Relaxed surfaces of HfB2 (P6/mmm)

Miller indices refer to the conventional cell with roughly a = 3.1 Å, c = 3.5 Å. A slab's termination, or an adsorbate's site, needn't be the most stable one. Unless it was free, the lattice is the bulk crystal's, which may come from another functional.

A (10-11) slab with N added as an adsorbate (B24Hf12N), relaxed in RPBE with the first 18 atoms held:
37
Lattice="4.7438 4.4506 0 -4.7438 4.4506 0 0 0 22.1961" pbc="T T F"
B -3.163 5.404 6.359
B 0 5.404 6.359
B 3.163 5.404 6.359
Hf 0 2.787 6.608
Hf -1.581 7.237 6.608
Hf 1.581 7.237 6.608
B 0 0.324 6.876
B -1.581 4.775 6.876
B 1.581 4.775 6.876
B -1.581 3.607 8.384
B 1.581 3.607 8.384
B 0 8.057 8.384
Hf -3.163 5.542 8.797
Hf 0 5.542 8.797
Hf 3.163 5.542 8.797
B -3.163 3.023 9.092
B 0 3.023 9.092
B 3.163 3.023 9.092
B -0.002 1.907 10.596
B -1.579 6.358 10.596
B 1.581 6.353 10.597
Hf -1.583 3.834 10.879
Hf 1.581 3.832 10.908
Hf 0.002 8.285 10.88
B -3.162 5.784 11.318
B 0.004 5.77 11.303
B 3.159 5.77 11.303
B -3.162 4.572 12.733
B -0.025 4.642 12.771
B 3.188 4.642 12.771
Hf 1.582 6.625 13.088
Hf 0.008 2.133 13.167
Hf -1.589 6.583 13.166
B -1.577 3.986 13.299
B -0.004 8.436 13.299
B 1.581 4.063 13.463
N 1.582 2.902 14.335
